Relaxed structures: Cu(001) on Mo2C(101) (ζ-Fe2N structure)

The metal film is strained to fit the substrate, and the learned potential PET-MAD placed it. DFT then relaxed the substrate's upper half and the film's two nearest planes, with the rest of the film rigid.

The interface (36 C, 76 Cu and 72 Mo atoms), relaxed in r2SCAN+rVV10:
184
Lattice="-7.0197 6.0399 0 -7.0197 -12.0799 0 0 0 27.1888" pbc="T T F"
Mo -6.095 -8.302 5.5
C -11.745 -6.781 5.513
C -4.725 -6.781 5.513
C -11.748 -3.767 5.515
C -4.729 -3.767 5.515
Mo -6.095 -2.262 5.5
C -4.725 -0.741 5.513
C -4.729 2.273 5.515
Mo -6.095 3.778 5.5
Mo -13.255 -5.281 5.655
C -8.303 -5.338 5.688
Mo -6.236 -5.281 5.655
C -8.303 0.702 5.688
C -1.283 0.702 5.688
Mo -6.236 0.759 5.655
Mo -10.371 -5.283 6.053
Mo -3.352 -5.283 6.053
Mo -3.352 0.757 6.053
Mo -10.419 -8.304 6.266
Mo -10.419 -2.264 6.266
Mo -3.399 -2.264 6.266
Mo -8.244 -9.769 7.119
Mo -8.244 -3.729 7.119
Mo -8.244 2.31 7.119
Mo -8.212 -6.74 7.238
Mo -8.212 -0.7 7.238
Mo -1.192 -0.7 7.238
C -6.771 -8.296 7.381
C -6.771 -2.256 7.381
C -6.771 3.784 7.381
Mo -12.323 -6.77 7.677
Mo -5.303 -6.77 7.677
Mo -12.329 -3.798 7.677
Mo -5.309 -3.798 7.677
Mo -5.303 -0.73 7.677
Mo -5.309 2.242 7.677
Mo -10.127 -8.267 8.815
Mo -10.096 -5.324 8.804
Mo -10.127 -2.227 8.815
Mo -3.107 -2.227 8.815
Mo -10.096 0.716 8.804
Mo -3.076 0.716 8.804
C -8.659 -9.799 9.147
C -12.168 -5.301 9.147
C -5.149 -5.301 9.147
C -8.659 -3.759 9.147
C -5.149 0.739 9.147
C -8.659 2.281 9.147
Mo -7.227 -11.344 9.407
Mo -7.194 -8.324 9.443
Mo -7.227 -5.304 9.407
Mo -7.194 -2.284 9.443
Mo -7.227 0.736 9.407
Mo -7.194 3.756 9.443
Mo -12.01 -6.762 10.633
Mo -4.984 -6.752 10.63
Mo -12.032 -3.734 10.571
Mo -5.009 -3.748 10.576
Mo -4.981 -0.717 10.629
Mo -5.041 2.287 10.622
C -10.607 -8.324 10.917
C -7.08 -6.797 10.878
C -10.594 -2.258 10.919
C -3.564 -2.263 10.904
C -7.068 -0.746 10.879
C -7.072 5.293 10.905
Mo -9.163 -6.792 11.139
Mo -9.148 -0.742 11.125
Mo -9.152 -9.827 11.188
Mo -9.148 -3.768 11.169
Mo -2.118 -0.747 11.17
Mo -9.154 2.254 11.161
Mo -6.998 -8.307 12.345
Mo -6.963 -5.314 12.335
Mo -6.992 -2.305 12.294
Mo -6.934 -11.352 12.411
Mo -6.931 0.699 12.399
Mo -6.955 3.779 12.405
C -9.032 -5.297 12.612
C -12.538 -3.75 12.572
C -5.519 -3.779 12.6
C -9.015 0.695 12.629
C -1.978 0.741 12.701
C -5.52 2.263 12.716
Mo -4.066 0.706 12.828
Mo -11.099 -5.311 12.864
Mo -4.074 -5.322 12.866
Mo -4.026 -2.321 12.946
Mo -11.031 -8.354 12.97
Mo -11.033 -2.299 12.981
Mo -8.849 2.376 13.849
Mo -8.829 -9.67 14.012
Mo -8.915 -6.816 14.027
Mo -8.922 -3.699 13.974
Mo -8.915 -0.825 14.06
Mo -1.877 -0.818 14.106
C -7.432 -2.284 14.412
Mo -5.943 -0.812 14.446
Mo -5.912 -9.643 14.547
Mo -12.9 -6.691 14.477
C -10.908 -6.737 14.491
Mo -5.901 -6.671 14.478
C -3.899 -0.753 14.467
C -10.9 -0.714 14.495
C -7.385 -8.202 14.579
Mo -6.086 -3.847 14.559
C -7.388 3.83 14.636
Mo -6.11 2.251 14.675
Cu -3.902 1.082 15.391
Cu -3.642 -2.609 15.569
Cu -10.961 -8.454 15.681
Cu -10.808 -5.045 15.745
Cu -3.418 -5.179 15.757
Cu -10.73 -2.312 15.839
Cu -8.259 -5.189 16.107
Cu -7.747 0.263 16.145
Cu -8.079 -2.485 16.271
Cu -8.304 2.64 16.269
Cu -6.751 -10.931 16.425
Cu -8.693 -7.762 16.412
Cu -9.087 -10.2 16.549
Cu -7.214 4.814 16.502
Cu -6.258 -8.039 16.595
Cu -2.594 -0.642 16.604
Cu -5.859 -5.412 16.655
Cu -5.636 -2.861 16.802
Cu -5.242 -0.372 16.764
Cu -9.64 -3.698 17.844
Cu -12.08 -3.597 17.872
Cu -9.321 -1.144 17.912
Cu -5.802 3.538 17.944
Cu -9.933 -6.199 17.964
Cu -12.434 -6.093 17.963
Cu -6.404 1.205 18.027
Cu -10.332 -8.723 18.085
Cu -4.729 -6.966 18.09
Cu -7.423 -6.559 18.144
Cu -4.307 -4.365 18.1
Cu -7.183 -4.028 18.136
Cu -6.852 -1.389 18.145
Cu -3.731 0.874 18.121
Cu -8.924 1.3 18.096
Cu -7.698 -9.165 18.184
Cu -1.514 -2.173 18.245
Cu -4 -1.833 18.185
Cu -1.106 0.367 18.212
Cu -6.66 -10.553 19.808
Cu -6.291 -8.009 19.808
Cu -8.877 -7.692 19.808
Cu -11.463 -7.374 19.808
Cu -5.921 -5.466 19.808
Cu -8.508 -5.148 19.808
Cu -11.094 -4.831 19.808
Cu -2.966 -3.241 19.808
Cu -5.552 -2.923 19.808
Cu -8.138 -2.605 19.808
Cu -10.724 -2.287 19.808
Cu -2.596 -0.698 19.808
Cu -5.182 -0.38 19.808
Cu -7.769 -0.062 19.808
Cu -10.355 0.256 19.808
Cu -2.227 1.845 19.808
Cu -4.813 2.163 19.808
Cu -7.399 2.481 19.808
Cu -7.03 5.024 19.808
Cu -7.769 -9.122 21.588
Cu -10.355 -8.804 21.588
Cu -4.813 -6.897 21.588
Cu -7.399 -6.579 21.588
Cu -9.985 -6.261 21.588
Cu -12.572 -5.943 21.588
Cu -4.444 -4.354 21.588
Cu -7.03 -4.036 21.588
Cu -9.616 -3.718 21.588
Cu -12.202 -3.4 21.588
Cu -1.488 -2.129 21.588
Cu -4.074 -1.811 21.588
Cu -6.66 -1.493 21.588
Cu -9.247 -1.175 21.588
Cu -1.118 0.415 21.588
Cu -3.705 0.733 21.588
Cu -6.291 1.05 21.588
Cu -8.877 1.368 21.588
Cu -5.921 3.594 21.588

The substrate's slab alone (36 C and 72 Mo atoms), relaxed in r2SCAN+rVV10:
108
Lattice="-7.0197 6.0399 0 -7.0197 -12.0799 0 0 0 27.1888" pbc="T T F"
Mo -6.095 -8.302 5.5
C -11.745 -6.781 5.513
C -4.725 -6.781 5.513
C -11.748 -3.767 5.515
C -4.729 -3.767 5.515
Mo -6.095 -2.262 5.5
C -4.725 -0.741 5.513
C -4.729 2.273 5.515
Mo -6.095 3.778 5.5
Mo -13.255 -5.281 5.655
C -8.303 -5.338 5.688
Mo -6.236 -5.281 5.655
C -8.303 0.702 5.688
C -1.283 0.702 5.688
Mo -6.236 0.759 5.655
Mo -10.371 -5.283 6.053
Mo -3.352 -5.283 6.053
Mo -3.352 0.757 6.053
Mo -10.419 -8.304 6.266
Mo -10.419 -2.264 6.266
Mo -3.399 -2.264 6.266
Mo -8.244 -9.769 7.119
Mo -8.244 -3.729 7.119
Mo -8.244 2.31 7.119
Mo -8.212 -6.74 7.238
Mo -8.212 -0.7 7.238
Mo -1.192 -0.7 7.238
C -6.771 -8.296 7.381
C -6.771 -2.256 7.381
C -6.771 3.784 7.381
Mo -12.323 -6.77 7.677
Mo -5.303 -6.77 7.677
Mo -12.329 -3.798 7.677
Mo -5.309 -3.798 7.677
Mo -5.303 -0.73 7.677
Mo -5.309 2.242 7.677
Mo -10.127 -8.267 8.815
Mo -10.096 -5.324 8.804
Mo -10.127 -2.227 8.815
Mo -3.107 -2.227 8.815
Mo -10.096 0.716 8.804
Mo -3.076 0.716 8.804
C -8.659 -9.799 9.147
C -12.168 -5.301 9.147
C -5.149 -5.301 9.147
C -8.659 -3.759 9.147
C -5.149 0.739 9.147
C -8.659 2.281 9.147
Mo -7.227 -11.344 9.407
Mo -7.194 -8.324 9.443
Mo -7.227 -5.304 9.407
Mo -7.194 -2.284 9.443
Mo -7.227 0.736 9.407
Mo -7.194 3.756 9.443
Mo -11.994 -6.754 10.617
Mo -4.974 -6.754 10.617
Mo -12.05 -3.744 10.594
Mo -5.03 -3.744 10.594
Mo -4.974 -0.714 10.617
Mo -5.03 2.296 10.594
C -10.595 -8.305 10.936
C -7.063 -6.798 10.872
C -10.595 -2.265 10.936
C -3.575 -2.265 10.936
C -7.063 -0.758 10.872
C -7.063 5.282 10.872
Mo -9.136 -6.785 11.141
Mo -9.136 -0.745 11.141
Mo -2.116 -0.745 11.141
Mo -9.166 -9.828 11.163
Mo -9.165 -3.788 11.163
Mo -9.166 2.252 11.163
Mo -6.926 -11.387 12.392
Mo -6.96 -8.281 12.399
Mo -6.926 -5.347 12.392
Mo -6.96 -2.241 12.399
Mo -6.926 0.693 12.392
Mo -6.96 3.799 12.399
C -8.999 -5.324 12.646
C -12.53 -3.776 12.64
C -5.51 -3.776 12.64
C -8.999 0.716 12.646
C -1.98 0.716 12.646
C -5.51 2.264 12.64
Mo -11.059 -5.301 12.88
Mo -4.04 -5.301 12.88
Mo -4.04 0.739 12.88
Mo -11.033 -8.366 12.98
Mo -11.033 -2.326 12.98
Mo -4.013 -2.326 12.98
Mo -8.766 -9.633 13.833
Mo -8.766 -3.593 13.833
Mo -8.766 2.447 13.833
Mo -8.947 -6.88 14.031
Mo -8.947 -0.84 14.031
Mo -1.927 -0.84 14.031
C -10.93 -6.753 14.415
Mo -12.952 -6.748 14.386
Mo -5.932 -6.748 14.386
C -10.93 -0.713 14.415
Mo -5.933 -0.708 14.386
C -3.91 -0.713 14.415
Mo -6.168 -9.817 14.517
Mo -6.168 -3.777 14.517
Mo -6.168 2.263 14.517
C -7.428 -8.202 14.706
C -7.428 -2.162 14.706
C -7.428 3.878 14.706

The strained film alone (76 Cu atoms), relaxed in r2SCAN+rVV10:
76
Lattice="-7.0197 6.0399 0 -7.0197 -12.0799 0 0 0 27.1888" pbc="T T F"
Cu -8.792 -10.406 17.075
Cu -5.837 -8.181 17.075
Cu -8.423 -7.863 17.075
Cu -11.009 -7.545 17.075
Cu -5.467 -5.638 17.075
Cu -8.054 -5.32 17.075
Cu -10.64 -5.002 17.075
Cu -13.226 -4.684 17.075
Cu -2.512 -3.412 17.075
Cu -5.098 -3.095 17.075
Cu -7.684 -2.777 17.075
Cu -10.27 -2.459 17.075
Cu -2.142 -0.869 17.075
Cu -4.728 -0.551 17.075
Cu -7.315 -0.234 17.075
Cu -9.901 0.084 17.075
Cu -4.359 1.992 17.075
Cu -6.945 2.31 17.075
Cu -6.576 4.853 17.075
Cu -7.314 -9.293 18.737
Cu -9.901 -8.975 18.737
Cu -4.359 -7.068 18.737
Cu -6.945 -6.75 18.737
Cu -9.531 -6.432 18.737
Cu -12.117 -6.114 18.737
Cu -3.989 -4.525 18.737
Cu -6.576 -4.207 18.737
Cu -9.162 -3.889 18.737
Cu -11.748 -3.571 18.737
Cu -3.62 -1.982 18.737
Cu -6.206 -1.664 18.737
Cu -8.792 -1.346 18.737
Cu -0.664 0.243 18.737
Cu -3.25 0.561 18.737
Cu -5.837 0.879 18.737
Cu -8.423 1.197 18.737
Cu -5.467 3.422 18.737
Cu -8.053 3.74 18.737
Cu -8.791 -10.405 20.463
Cu -5.835 -8.18 20.463
Cu -8.422 -7.862 20.463
Cu -11.008 -7.544 20.463
Cu -5.466 -5.637 20.463
Cu -8.052 -5.319 20.463
Cu -10.638 -5.001 20.463
Cu -13.225 -4.683 20.463
Cu -2.51 -3.412 20.463
Cu -5.097 -3.094 20.463
Cu -7.683 -2.776 20.463
Cu -10.269 -2.458 20.463
Cu -2.141 -0.869 20.463
Cu -4.727 -0.551 20.463
Cu -7.313 -0.233 20.463
Cu -9.899 0.085 20.463
Cu -4.358 1.992 20.463
Cu -6.944 2.31 20.463
Cu -6.574 4.853 20.463
Cu -7.313 -9.293 22.243
Cu -9.899 -8.975 22.243
Cu -4.358 -7.068 22.243
Cu -6.944 -6.75 22.243
Cu -9.53 -6.432 22.243
Cu -12.116 -6.114 22.243
Cu -3.988 -4.524 22.243
Cu -6.574 -4.207 22.243
Cu -9.161 -3.889 22.243
Cu -11.747 -3.571 22.243
Cu -3.619 -1.981 22.243
Cu -6.205 -1.663 22.243
Cu -8.791 -1.345 22.243
Cu -0.663 0.244 22.243
Cu -3.249 0.562 22.243
Cu -5.835 0.88 22.243
Cu -8.422 1.198 22.243
Cu -5.466 3.423 22.243
Cu -8.052 3.741 22.243
